Relaxed structures from a DFT study of an adlayer of CuCp on Al-terminated θ-CuAl2(001)

They can include metastable forms and reference structures, such as a clean host or a free molecule. Learned potentials proposed many of the starting structures, and made any amorphous part.

A slab (Al64C15Cu27H15), relaxed in rev-vdW-DF2 with the first 48 atoms held:
121
Lattice="12.0884 0 0 0 12.0884 0 0 0 27.5" pbc="T T F"
Al 3.979 0.957 6
Al 10.023 0.957 6
Al 0.957 2.065 6
Al 7.001 2.065 6
Al 5.088 3.979 6
Al 11.132 3.979 6
Al 2.065 5.088 6
Al 8.11 5.088 6
Al 3.979 7.001 6
Al 10.023 7.001 6
Al 0.957 8.11 6
Al 7.001 8.11 6
Al 5.088 10.023 6
Al 11.132 10.023 6
Al 2.065 11.132 6
Al 8.11 11.132 6
Cu 0 0 7.218
Cu 6.044 0 7.218
Cu 3.022 3.022 7.218
Cu 9.066 3.022 7.218
Cu 0 6.044 7.218
Cu 6.044 6.044 7.218
Cu 3.022 9.066 7.218
Cu 9.066 9.066 7.218
Al 2.065 0.957 8.435
Al 8.11 0.957 8.435
Al 5.088 2.065 8.435
Al 11.132 2.065 8.435
Al 0.957 3.979 8.435
Al 7.001 3.979 8.435
Al 3.979 5.088 8.435
Al 10.023 5.088 8.435
Al 2.065 7.001 8.435
Al 8.11 7.001 8.435
Al 5.088 8.11 8.435
Al 11.132 8.11 8.435
Al 0.957 10.023 8.435
Al 7.001 10.023 8.435
Al 3.979 11.132 8.435
Al 10.023 11.132 8.435
Cu 0 0 9.653
Cu 6.044 0 9.653
Cu 3.022 3.022 9.653
Cu 9.066 3.022 9.653
Cu 0 6.044 9.653
Cu 6.044 6.044 9.653
Cu 3.022 9.066 9.653
Cu 9.066 9.066 9.653
Al 3.977 0.952 10.814
Al 10.014 0.955 10.805
Al 0.961 2.055 10.828
Al 6.981 2.083 10.796
Al 5.091 4.003 10.848
Al 11.169 3.975 10.826
Al 2.079 5.089 10.795
Al 8.145 5.106 10.79
Al 3.982 6.967 10.793
Al 10.042 6.99 10.822
Al 0.956 8.084 10.839
Al 6.984 8.108 10.811
Al 5.098 10.002 10.793
Al 11.158 10.002 10.8
Al 2.071 11.151 10.827
Al 8.114 11.163 10.822
Cu 9.106 3.034 12.105
Cu 3.065 3.055 12.061
Cu 3.01 9.031 12.065
Cu 9.059 9.082 12.063
Cu 0.003 12.07 12.143
Cu 6.043 12.071 12.147
Cu 0.051 6.041 12.168
Cu 6.061 6.031 12.153
Al 7.012 3.911 13.042
Al 8.124 0.983 13.1
Al 11.191 2.104 13.085
Al 10.013 5.124 13.095
Al 2.28 6.789 13.073
Al 8.151 6.968 13.122
Al 5.092 8.09 13.124
Al 11.141 8.126 13.134
Al 0.906 9.957 13.098
Al 6.923 9.956 13.081
Al 3.963 11.13 13.108
Al 9.976 11.207 13.105
Al 2.07 0.895 13.159
Al 5.141 2.049 13.151
Al 1.001 3.968 13.207
Al 4.22 4.978 13.512
Cu 3.021 2.826 14.416
Cu 3.042 9.021 14.472
Cu 9.043 9.112 14.467
C 4.561 4.919 15.778
H 4.538 6.009 15.847
H 6.756 4.486 15.967
C 3.41 4.084 16.113
C 5.728 4.134 16.069
H 1.624 11.17 16.126
H 6.607 9.803 16.199
C 2.174 10.238 16.243
H 2.405 4.46 16.307
H 7.618 7.292 16.346
C 8.193 8.216 16.334
H 0.562 8.677 16.264
C 1.616 8.931 16.326
C 7.659 9.54 16.271
C 3.593 10.119 16.346
C 8.743 10.457 16.347
H 8.665 11.541 16.314
C 9.613 8.322 16.45
H 4.301 10.946 16.365
C 3.906 2.805 16.485
C 5.337 2.857 16.452
C 2.68 8.002 16.482
C 3.907 8.732 16.498
C 9.95 9.711 16.455
H 10.948 10.132 16.549
H 2.572 6.928 16.602
H 10.305 7.489 16.558
H 6.001 2.023 16.675
H 4.897 8.313 16.663
H 3.31 1.993 16.9

A slab (Al64C15Cu27H15), relaxed in rev-vdW-DF2 with the first 48 atoms held:
121
Lattice="12.0884 0 0 0 12.0884 0 0 0 27.5" pbc="T T F"
Al 3.979 0.957 6
Al 10.023 0.957 6
Al 0.957 2.065 6
Al 7.001 2.065 6
Al 5.088 3.979 6
Al 11.132 3.979 6
Al 2.065 5.088 6
Al 8.11 5.088 6
Al 3.979 7.001 6
Al 10.023 7.001 6
Al 0.957 8.11 6
Al 7.001 8.11 6
Al 5.088 10.023 6
Al 11.132 10.023 6
Al 2.065 11.132 6
Al 8.11 11.132 6
Cu 0 0 7.218
Cu 6.044 0 7.218
Cu 3.022 3.022 7.218
Cu 9.066 3.022 7.218
Cu 0 6.044 7.218
Cu 6.044 6.044 7.218
Cu 3.022 9.066 7.218
Cu 9.066 9.066 7.218
Al 2.065 0.957 8.435
Al 8.11 0.957 8.435
Al 5.088 2.065 8.435
Al 11.132 2.065 8.435
Al 0.957 3.979 8.435
Al 7.001 3.979 8.435
Al 3.979 5.088 8.435
Al 10.023 5.088 8.435
Al 2.065 7.001 8.435
Al 8.11 7.001 8.435
Al 5.088 8.11 8.435
Al 11.132 8.11 8.435
Al 0.957 10.023 8.435
Al 7.001 10.023 8.435
Al 3.979 11.132 8.435
Al 10.023 11.132 8.435
Cu 0 0 9.653
Cu 6.044 0 9.653
Cu 3.022 3.022 9.653
Cu 9.066 3.022 9.653
Cu 0 6.044 9.653
Cu 6.044 6.044 9.653
Cu 3.022 9.066 9.653
Cu 9.066 9.066 9.653
Al 10.046 0.938 10.797
Al 4.016 0.974 10.84
Al 7.005 2.045 10.825
Al 0.942 2.075 10.806
Al 5.138 3.964 10.769
Al 11.149 3.974 10.81
Al 8.117 5.098 10.834
Al 3.957 6.977 10.798
Al 10.034 6.979 10.83
Al 0.94 8.114 10.809
Al 6.996 8.112 10.812
Al 5.121 10.03 10.83
Al 11.155 10.039 10.832
Al 2.103 11.181 10.792
Al 8.123 11.162 10.796
Al 2.038 5.093 10.872
Cu 9.031 3.018 12.048
Cu 0.029 0.009 12.14
Cu 3.002 3.066 12.052
Cu 6.09 6.039 12.128
Cu 3.054 9.097 12.101
Cu 9.111 9.121 12.051
Cu 6.083 0.01 12.162
Cu 0.011 6.005 12.19
Al 5.31 2.237 13.049
Al 0.958 9.962 13.039
Al 8.325 0.76 13.064
Al 11.269 2.146 13.083
Al 4.009 5.163 13.087
Al 2.119 7.022 13.091
Al 8.178 6.962 13.117
Al 5.119 8.124 13.094
Al 3.912 11.24 13.078
Al 2.047 1.035 13.214
Al 10.05 5.032 13.19
Al 11.169 8.096 13.169
Al 7 9.995 13.173
Al 1.025 4.096 13.516
Al 7.135 4.202 13.484
Al 10.3 11.047 13.503
Cu 9.215 2.806 14.395
Cu 3.33 3.017 14.382
Cu 9.041 8.93 14.408
C 7.048 4.36 15.742
H 5.964 4.504 15.729
H 10.591 0.074 15.793
C 1.197 4.396 15.781
H 0.709 5.375 15.803
C 10.575 11.068 15.762
H 7.128 2.11 15.955
C 7.659 3.061 15.978
C 2.625 4.234 16.032
H 0.653 10.543 16.036
H 3.334 5.058 16.094
C 11.696 10.241 16.116
C 9.378 10.293 16.069
H 11.596 2.976 16.177
C 0.575 3.174 16.225
C 7.986 5.343 16.212
H 7.817 6.418 16.182
H 8.383 10.718 16.196
C 2.839 2.908 16.49
C 8.964 3.284 16.49
C 9.801 9.004 16.491
C 11.235 8.994 16.515
C 1.555 2.267 16.595
C 9.147 4.707 16.625
H 11.852 8.137 16.783
H 1.393 1.235 16.904
H 3.776 2.522 16.893
H 9.596 2.515 16.935
H 9.157 8.238 16.925
H 10.058 5.188 16.978

A slab (Al64C15Cu27H15), relaxed in rev-vdW-DF2 with the first 48 atoms held:
121
Lattice="12.0884 0 0 0 12.0884 0 0 0 27.5" pbc="T T F"
Al 3.979 0.957 6
Al 10.023 0.957 6
Al 0.957 2.065 6
Al 7.001 2.065 6
Al 5.088 3.979 6
Al 11.132 3.979 6
Al 2.065 5.088 6
Al 8.11 5.088 6
Al 3.979 7.001 6
Al 10.023 7.001 6
Al 0.957 8.11 6
Al 7.001 8.11 6
Al 5.088 10.023 6
Al 11.132 10.023 6
Al 2.065 11.132 6
Al 8.11 11.132 6
Cu 0 0 7.218
Cu 6.044 0 7.218
Cu 3.022 3.022 7.218
Cu 9.066 3.022 7.218
Cu 0 6.044 7.218
Cu 6.044 6.044 7.218
Cu 3.022 9.066 7.218
Cu 9.066 9.066 7.218
Al 2.065 0.957 8.435
Al 8.11 0.957 8.435
Al 5.088 2.065 8.435
Al 11.132 2.065 8.435
Al 0.957 3.979 8.435
Al 7.001 3.979 8.435
Al 3.979 5.088 8.435
Al 10.023 5.088 8.435
Al 2.065 7.001 8.435
Al 8.11 7.001 8.435
Al 5.088 8.11 8.435
Al 11.132 8.11 8.435
Al 0.957 10.023 8.435
Al 7.001 10.023 8.435
Al 3.979 11.132 8.435
Al 10.023 11.132 8.435
Cu 0 0 9.653
Cu 6.044 0 9.653
Cu 3.022 3.022 9.653
Cu 9.066 3.022 9.653
Cu 0 6.044 9.653
Cu 6.044 6.044 9.653
Cu 3.022 9.066 9.653
Cu 9.066 9.066 9.653
Al 4.035 0.978 10.846
Al 10.067 0.951 10.817
Al 0.952 2.074 10.808
Al 7.01 2.057 10.836
Al 5.125 3.968 10.796
Al 11.159 3.973 10.797
Al 2.046 5.095 10.845
Al 8.101 5.09 10.844
Al 3.963 6.971 10.8
Al 10.019 6.981 10.82
Al 0.922 8.133 10.787
Al 6.991 8.103 10.815
Al 5.129 10.023 10.813
Al 11.143 10.056 10.835
Al 2.108 11.188 10.801
Al 8.138 11.178 10.8
Cu 9.063 3.027 12.048
Cu 9.098 9.127 12.049
Cu 0.04 0.011 12.145
Cu 3.009 3.063 12.054
Cu 3.05 9.094 12.092
Cu 6.107 0.018 12.156
Cu 0.004 6.03 12.157
Cu 6.068 6.017 12.153
Al 0.945 9.952 13.03
Al 8.335 0.806 13.081
Al 5.307 2.217 13.091
Al 11.363 2.196 13.084
Al 3.979 5.149 13.136
Al 10.037 5.087 13.144
Al 2.108 7.025 13.055
Al 8.143 6.975 13.124
Al 5.107 8.118 13.092
Al 3.985 11.184 13.089
Al 2.122 0.972 13.173
Al 11.149 8.095 13.169
Al 6.985 9.994 13.161
Al 1.084 4.195 13.508
Al 7.15 4.169 13.502
Al 10.285 11.063 13.493
Cu 9.324 2.877 14.387
Cu 3.285 2.98 14.397
Cu 9.023 8.942 14.404
H 10.566 0.073 15.786
H 6.056 4.317 15.81
C 7.149 4.31 15.77
H 0.01 4.397 15.823
C 1.102 4.417 15.756
C 10.544 11.068 15.758
C 7.931 3.108 16.041
H 1.569 6.599 16.031
H 0.617 10.533 16.049
H 7.514 2.104 16.119
C 1.916 3.244 16.064
C 1.899 5.562 16.113
H 7.662 6.467 16.098
C 11.658 10.236 16.123
C 9.341 10.3 16.062
H 1.522 2.236 16.191
C 7.97 5.424 16.159
H 8.347 10.731 16.182
C 9.215 3.523 16.484
C 3.192 3.704 16.484
C 9.219 4.96 16.545
C 3.159 5.14 16.509
C 9.754 9.011 16.494
C 11.188 8.994 16.526
H 10.071 5.573 16.837
H 3.997 5.782 16.778
H 11.797 8.136 16.808
H 9.981 2.87 16.904
H 3.977 3.08 16.913
H 9.103 8.251 16.927

A slab (Al64C20Cu28H20), relaxed in rev-vdW-DF2 with the first 48 atoms held:
132
Lattice="12.0884 0 0 0 12.0884 0 0 0 27.5" pbc="T T F"
Al 3.979 0.957 6
Al 10.023 0.957 6
Al 0.957 2.065 6
Al 7.001 2.065 6
Al 5.088 3.979 6
Al 11.132 3.979 6
Al 2.065 5.088 6
Al 8.11 5.088 6
Al 3.979 7.001 6
Al 10.023 7.001 6
Al 0.957 8.11 6
Al 7.001 8.11 6
Al 5.088 10.023 6
Al 11.132 10.023 6
Al 2.065 11.132 6
Al 8.11 11.132 6
Cu 0 0 7.218
Cu 6.044 0 7.218
Cu 3.022 3.022 7.218
Cu 9.066 3.022 7.218
Cu 0 6.044 7.218
Cu 6.044 6.044 7.218
Cu 3.022 9.066 7.218
Cu 9.066 9.066 7.218
Al 2.065 0.957 8.435
Al 8.11 0.957 8.435
Al 5.088 2.065 8.435
Al 11.132 2.065 8.435
Al 0.957 3.979 8.435
Al 7.001 3.979 8.435
Al 3.979 5.088 8.435
Al 10.023 5.088 8.435
Al 2.065 7.001 8.435
Al 8.11 7.001 8.435
Al 5.088 8.11 8.435
Al 11.132 8.11 8.435
Al 0.957 10.023 8.435
Al 7.001 10.023 8.435
Al 3.979 11.132 8.435
Al 10.023 11.132 8.435
Cu 0 0 9.653
Cu 6.044 0 9.653
Cu 3.022 3.022 9.653
Cu 9.066 3.022 9.653
Cu 0 6.044 9.653
Cu 6.044 6.044 9.653
Cu 3.022 9.066 9.653
Cu 9.066 9.066 9.653
Al 3.972 0.934 10.819
Al 10.037 0.949 10.84
Al 0.916 2.074 10.773
Al 6.978 2.072 10.819
Al 5.094 3.993 10.841
Al 11.14 4 10.822
Al 2.044 5.097 10.824
Al 8.118 5.127 10.774
Al 3.97 6.961 10.774
Al 10.044 6.991 10.824
Al 0.948 8.088 10.822
Al 6.994 8.096 10.841
Al 5.111 10.016 10.819
Al 11.172 10.014 10.773
Al 2.052 11.139 10.84
Al 8.116 11.154 10.819
Cu 9.112 3.014 12.047
Cu 3.027 3.07 12.048
Cu 9.06 9.018 12.048
Cu 2.976 9.074 12.047
Cu 0 0 12.153
Cu 6.044 0 12.181
Cu 0 6.044 12.182
Cu 6.044 6.044 12.153
Al 2.099 0.903 13.078
Al 0.768 3.791 13.055
Al 6.944 3.944 13.08
Al 9.839 5.269 13.055
Al 2.248 6.819 13.055
Al 5.144 8.145 13.08
Al 11.32 8.297 13.055
Al 9.989 11.185 13.078
Al 8.097 0.99 13.177
Al 5.05 2.051 13.18
Al 7.038 10.037 13.18
Al 3.992 11.097 13.178
Al 11.016 1.851 13.491
Al 4.186 4.976 13.485
Al 7.902 7.112 13.485
Al 1.072 10.236 13.49
Cu 2.797 2.891 14.394
Cu 8.932 3.243 14.393
Cu 3.155 8.844 14.394
Cu 9.29 9.197 14.394
H 12.083 1.561 15.797
C 10.997 1.689 15.774
C 4.332 4.969 15.768
H 7.632 6.032 15.785
H 4.454 6.055 15.785
C 7.754 7.119 15.768
C 1.09 10.398 15.773
H 0.004 10.529 15.795
C 10.361 2.973 16.031
C 3.05 4.328 16.025
C 9.036 7.759 16.025
C 1.722 9.112 16.029
H 1.867 0.387 16.12
H 10.884 3.929 16.069
H 6.414 4.209 16.125
H 2.092 4.847 16.056
H 9.994 7.241 16.057
H 5.672 7.878 16.124
H 1.197 8.158 16.065
H 10.225 11.698 16.117
C 10.057 0.683 16.18
C 5.342 4.036 16.185
C 6.744 8.051 16.184
C 2.032 11.402 16.182
C 9.042 2.718 16.49
C 3.311 3.014 16.495
C 8.775 9.074 16.494
C 3.041 9.364 16.491
C 8.872 1.292 16.568
C 4.737 2.851 16.579
C 7.348 9.236 16.578
C 3.215 10.79 16.571
H 7.955 0.785 16.867
H 5.247 1.938 16.887
H 2.57 2.344 16.932
H 8.373 3.46 16.926
H 3.708 8.619 16.927
H 9.516 9.744 16.932
H 6.839 10.149 16.886
H 4.133 11.294 16.872

A slab (Al64C20Cu28H20), relaxed in rev-vdW-DF2 with the first 48 atoms held:
132
Lattice="12.0884 0 0 0 12.0884 0 0 0 27.5" pbc="T T F"
Al 3.979 0.957 6
Al 10.023 0.957 6
Al 0.957 2.065 6
Al 7.001 2.065 6
Al 5.088 3.979 6
Al 11.132 3.979 6
Al 2.065 5.088 6
Al 8.11 5.088 6
Al 3.979 7.001 6
Al 10.023 7.001 6
Al 0.957 8.11 6
Al 7.001 8.11 6
Al 5.088 10.023 6
Al 11.132 10.023 6
Al 2.065 11.132 6
Al 8.11 11.132 6
Cu 0 0 7.218
Cu 6.044 0 7.218
Cu 3.022 3.022 7.218
Cu 9.066 3.022 7.218
Cu 0 6.044 7.218
Cu 6.044 6.044 7.218
Cu 3.022 9.066 7.218
Cu 9.066 9.066 7.218
Al 2.065 0.957 8.435
Al 8.11 0.957 8.435
Al 5.088 2.065 8.435
Al 11.132 2.065 8.435
Al 0.957 3.979 8.435
Al 7.001 3.979 8.435
Al 3.979 5.088 8.435
Al 10.023 5.088 8.435
Al 2.065 7.001 8.435
Al 8.11 7.001 8.435
Al 5.088 8.11 8.435
Al 11.132 8.11 8.435
Al 0.957 10.023 8.435
Al 7.001 10.023 8.435
Al 3.979 11.132 8.435
Al 10.023 11.132 8.435
Cu 0 0 9.653
Cu 6.044 0 9.653
Cu 3.022 3.022 9.653
Cu 9.066 3.022 9.653
Cu 0 6.044 9.653
Cu 6.044 6.044 9.653
Cu 3.022 9.066 9.653
Cu 9.066 9.066 9.653
Al 3.977 0.968 10.829
Al 10.022 0.959 10.826
Al 0.96 2.076 10.79
Al 7.007 2.085 10.794
Al 5.112 3.98 10.787
Al 11.169 3.969 10.778
Al 8.129 5.095 10.825
Al 3.978 7.012 10.831
Al 10.023 7.002 10.827
Al 0.962 8.118 10.79
Al 7.008 8.13 10.793
Al 5.112 10.022 10.785
Al 11.171 10.012 10.777
Al 8.129 11.139 10.823
Al 2.064 5.103 10.869
Al 2.064 11.146 10.869
Cu 0.044 0.011 12.149
Cu 9.072 3.043 12.136
Cu 3.014 3.083 12.068
Cu 6.078 6.048 12.057
Cu 3.016 9.124 12.067
Cu 9.077 9.088 12.135
Cu 6.078 12.087 12.06
Cu 0.044 6.053 12.15
Al 11.282 2.219 13.004
Al 10.031 5.154 13.045
Al 11.286 8.262 13.005
Al 10.033 11.202 13.04
Al 8.152 0.994 13.146
Al 5.313 2.332 13.088
Al 8.156 7.039 13.143
Al 5.321 8.384 13.094
Al 2.093 1.01 13.155
Al 4.018 5.162 13.182
Al 2.096 7.048 13.154
Al 4.007 11.207 13.174
Al 1.004 4.124 13.499
Al 7.293 4.191 13.521
Al 1.003 10.172 13.5
Al 7.31 10.242 13.529
Cu 5.983 0.304 14.41
Cu 3.248 2.956 14.418
Cu 6 6.352 14.409
Cu 3.24 8.997 14.416
H 7.401 3.108 15.847
C 7.457 4.199 15.775
C 0.97 4.389 15.767
H 0.443 5.348 15.755
H 7.535 9.165 15.85
C 7.512 10.257 15.78
C 0.979 10.443 15.763
H 0.469 11.41 15.753
C 2.395 4.283 16.018
H 9.652 4.595 16.05
H 3.076 5.133 16.034
C 2.404 10.314 16.018
H 3.097 11.154 16.041
C 8.627 4.958 16.129
C 6.31 5.05 16.092
H 9.67 10.813 16.091
C 6.304 11.024 16.074
H 11.416 2.904 16.18
C 0.389 3.147 16.214
H 5.3 4.677 16.25
H 11.4 8.987 16.177
C 0.378 9.211 16.212
H 5.315 10.583 16.184
C 8.62 11.1 16.151
C 6.706 0.229 16.498
C 8.142 0.254 16.541
C 2.664 2.969 16.488
C 8.247 6.231 16.528
C 6.815 6.308 16.513
C 2.648 8.998 16.492
C 1.401 2.286 16.605
C 1.374 8.334 16.607
H 8.746 1.115 16.824
H 8.917 7.048 16.795
H 6.046 0.987 16.922
H 1.278 1.258 16.944
H 3.606 2.635 16.927
H 6.219 7.119 16.932
H 1.234 7.309 16.947
H 3.584 8.646 16.93

A slab (Al64C20Cu28H20), relaxed in rev-vdW-DF2 with the first 48 atoms held:
132
Lattice="12.0884 0 0 0 12.0884 0 0 0 27.5" pbc="T T F"
Al 3.979 0.957 6
Al 10.023 0.957 6
Al 0.957 2.065 6
Al 7.001 2.065 6
Al 5.088 3.979 6
Al 11.132 3.979 6
Al 2.065 5.088 6
Al 8.11 5.088 6
Al 3.979 7.001 6
Al 10.023 7.001 6
Al 0.957 8.11 6
Al 7.001 8.11 6
Al 5.088 10.023 6
Al 11.132 10.023 6
Al 2.065 11.132 6
Al 8.11 11.132 6
Cu 0 0 7.218
Cu 6.044 0 7.218
Cu 3.022 3.022 7.218
Cu 9.066 3.022 7.218
Cu 0 6.044 7.218
Cu 6.044 6.044 7.218
Cu 3.022 9.066 7.218
Cu 9.066 9.066 7.218
Al 2.065 0.957 8.435
Al 8.11 0.957 8.435
Al 5.088 2.065 8.435
Al 11.132 2.065 8.435
Al 0.957 3.979 8.435
Al 7.001 3.979 8.435
Al 3.979 5.088 8.435
Al 10.023 5.088 8.435
Al 2.065 7.001 8.435
Al 8.11 7.001 8.435
Al 5.088 8.11 8.435
Al 11.132 8.11 8.435
Al 0.957 10.023 8.435
Al 7.001 10.023 8.435
Al 3.979 11.132 8.435
Al 10.023 11.132 8.435
Cu 0 0 9.653
Cu 6.044 0 9.653
Cu 3.022 3.022 9.653
Cu 9.066 3.022 9.653
Cu 0 6.044 9.653
Cu 6.044 6.044 9.653
Cu 3.022 9.066 9.653
Cu 9.066 9.066 9.653
Al 4.016 0.96 10.848
Al 10.06 0.959 10.847
Al 0.945 2.088 10.793
Al 6.989 2.088 10.793
Al 5.12 3.997 10.79
Al 11.164 3.997 10.791
Al 2.07 5.126 10.834
Al 8.114 5.127 10.833
Al 4.016 7.004 10.846
Al 10.06 7.004 10.847
Al 0.944 8.133 10.794
Al 6.988 8.133 10.794
Al 5.119 10.042 10.792
Al 11.163 10.042 10.791
Al 2.069 11.171 10.834
Al 8.113 11.171 10.834
Cu 3.012 3.076 12.042
Cu 9.056 3.076 12.042
Cu 3.01 9.121 12.042
Cu 9.054 9.121 12.042
Cu 0.04 0.041 12.165
Cu 6.083 0.041 12.165
Cu 0.041 6.084 12.165
Cu 6.087 6.084 12.165
Al 2.168 0.972 13.104
Al 8.212 0.97 13.102
Al 5.348 2.285 13.075
Al 11.39 2.281 13.076
Al 2.172 7.013 13.098
Al 8.216 7.016 13.101
Al 5.338 8.321 13.076
Al 11.384 8.324 13.075
Al 4.045 5.11 13.163
Al 10.087 5.11 13.163
Al 4.039 11.154 13.163
Al 10.085 11.155 13.163
Al 1.148 4.269 13.526
Al 7.196 4.273 13.527
Al 1.143 10.312 13.523
Al 7.184 10.308 13.522
Cu 3.293 2.921 14.386
Cu 9.333 2.916 14.387
Cu 3.284 8.962 14.387
Cu 9.332 8.966 14.387
C 1.166 4.489 15.788
C 7.213 4.501 15.793
H 0.084 4.65 15.813
H 6.134 4.681 15.813
C 1.147 10.535 15.789
C 7.189 10.525 15.785
H 0.067 10.712 15.803
H 6.106 10.684 15.804
H 7.199 2.26 15.945
H 1.138 8.294 15.934
H 7.215 8.285 15.95
H 1.188 2.249 15.96
C 1.757 3.176 15.988
C 7.782 3.178 15.984
C 1.719 9.214 15.978
C 7.782 9.213 15.983
H 2.001 0.459 16.309
H 8.01 0.464 16.295
C 2.13 5.44 16.273
C 8.194 5.432 16.282
H 1.992 6.517 16.292
H 8.076 6.511 16.308
C 2.123 11.468 16.282
C 8.15 11.476 16.273
C 9.105 3.332 16.48
C 3.077 3.357 16.482
C 3.04 9.371 16.477
C 9.101 9.395 16.48
C 9.332 4.743 16.665
C 3.28 4.773 16.658
C 3.263 10.782 16.666
C 9.301 10.81 16.66
H 9.727 2.53 16.881
H 3.715 2.569 16.886
H 3.663 8.57 16.881
H 9.738 8.607 16.886
H 4.195 5.232 17.03
H 10.254 5.184 17.042
H 4.183 11.225 17.045
H 10.214 11.27 17.034

A slab (Al64C20Cu28H20), relaxed in rev-vdW-DF2 with the first 48 atoms held:
132
Lattice="12.0884 0 0 0 12.0884 0 0 0 27.5" pbc="T T F"
Al 3.979 0.957 6
Al 10.023 0.957 6
Al 0.957 2.065 6
Al 7.001 2.065 6
Al 5.088 3.979 6
Al 11.132 3.979 6
Al 2.065 5.088 6
Al 8.11 5.088 6
Al 3.979 7.001 6
Al 10.023 7.001 6
Al 0.957 8.11 6
Al 7.001 8.11 6
Al 5.088 10.023 6
Al 11.132 10.023 6
Al 2.065 11.132 6
Al 8.11 11.132 6
Cu 0 0 7.218
Cu 6.044 0 7.218
Cu 3.022 3.022 7.218
Cu 9.066 3.022 7.218
Cu 0 6.044 7.218
Cu 6.044 6.044 7.218
Cu 3.022 9.066 7.218
Cu 9.066 9.066 7.218
Al 2.065 0.957 8.435
Al 8.11 0.957 8.435
Al 5.088 2.065 8.435
Al 11.132 2.065 8.435
Al 0.957 3.979 8.435
Al 7.001 3.979 8.435
Al 3.979 5.088 8.435
Al 10.023 5.088 8.435
Al 2.065 7.001 8.435
Al 8.11 7.001 8.435
Al 5.088 8.11 8.435
Al 11.132 8.11 8.435
Al 0.957 10.023 8.435
Al 7.001 10.023 8.435
Al 3.979 11.132 8.435
Al 10.023 11.132 8.435
Cu 0 0 9.653
Cu 6.044 0 9.653
Cu 3.022 3.022 9.653
Cu 9.066 3.022 9.653
Cu 0 6.044 9.653
Cu 6.044 6.044 9.653
Cu 3.022 9.066 9.653
Cu 9.066 9.066 9.653
Al 4.045 0.958 10.81
Al 10.088 0.958 10.815
Al 0.964 2.055 10.846
Al 7.009 2.053 10.845
Al 5.122 3.962 10.801
Al 11.165 3.962 10.798
Al 3.966 6.971 10.819
Al 10.009 6.972 10.817
Al 0.928 8.108 10.802
Al 6.974 8.108 10.803
Al 5.121 10.052 10.832
Al 11.164 10.055 10.836
Al 2.113 11.183 10.782
Al 8.156 11.184 10.786
Al 2.044 5.091 10.853
Al 8.086 5.092 10.855
Cu 3.009 3.029 12.047
Cu 9.052 3.033 12.045
Cu 3.074 9.119 12.034
Cu 9.12 9.123 12.034
Cu 0.09 0.003 12.167
Cu 6.131 -0.001 12.166
Cu 6.034 6.017 12.166
Cu 12.08 6.017 12.162
Al 2.357 0.776 13.07
Al 8.382 0.798 13.078
Al 5.294 2.17 13.092
Al 11.336 2.177 13.089
Al 3.954 5.101 13.14
Al 9.997 5.11 13.133
Al 2.052 6.99 13.135
Al 8.094 6.996 13.139
Al 0.958 9.947 13.084
Al 7.012 9.948 13.09
Al 5.093 8.084 13.168
Al 11.135 8.079 13.168
Al 1.073 4.15 13.492
Al 7.111 4.148 13.496
Al 4.299 11.012 13.509
Al 10.326 11.04 13.501
Cu 3.261 2.868 14.389
Cu 9.311 2.899 14.388
Cu 2.936 8.954 14.389
Cu 9 8.954 14.391
H 10.797 0.027 15.789
C 1.064 4.298 15.76
H 6.016 4.254 15.809
C 7.108 4.29 15.766
H 12.059 4.315 15.792
C 4.657 10.979 15.829
C 10.625 11.034 15.795
H 4.917 12.041 15.804
C 1.834 3.089 16.027
C 7.938 3.123 16.049
C 9.317 10.445 16.014
C 3.306 10.494 16.01
H 8.39 11.015 16.032
H 2.422 11.129 15.998
H 1.409 2.087 16.091
C 7.885 5.44 16.138
H 1.599 6.451 16.097
H 7.538 6.471 16.065
H 7.559 2.106 16.151
C 1.892 5.403 16.158
C 11.586 10.059 16.219
H 0.576 10.193 16.2
C 5.529 9.926 16.252
H 6.615 9.97 16.251
C 3.119 3.49 16.481
C 9.206 3.596 16.483
C 9.154 5.03 16.526
C 3.378 9.142 16.457
C 9.509 9.111 16.472
C 3.135 4.925 16.55
C 4.772 8.815 16.6
C 10.926 8.896 16.591
H 9.983 5.681 16.802
H 3.874 2.826 16.905
H 10 2.978 16.904
H 3.99 5.528 16.851
H 5.159 7.849 16.922
H 11.392 7.964 16.909
H 8.734 8.47 16.897
H 2.546 8.574 16.878
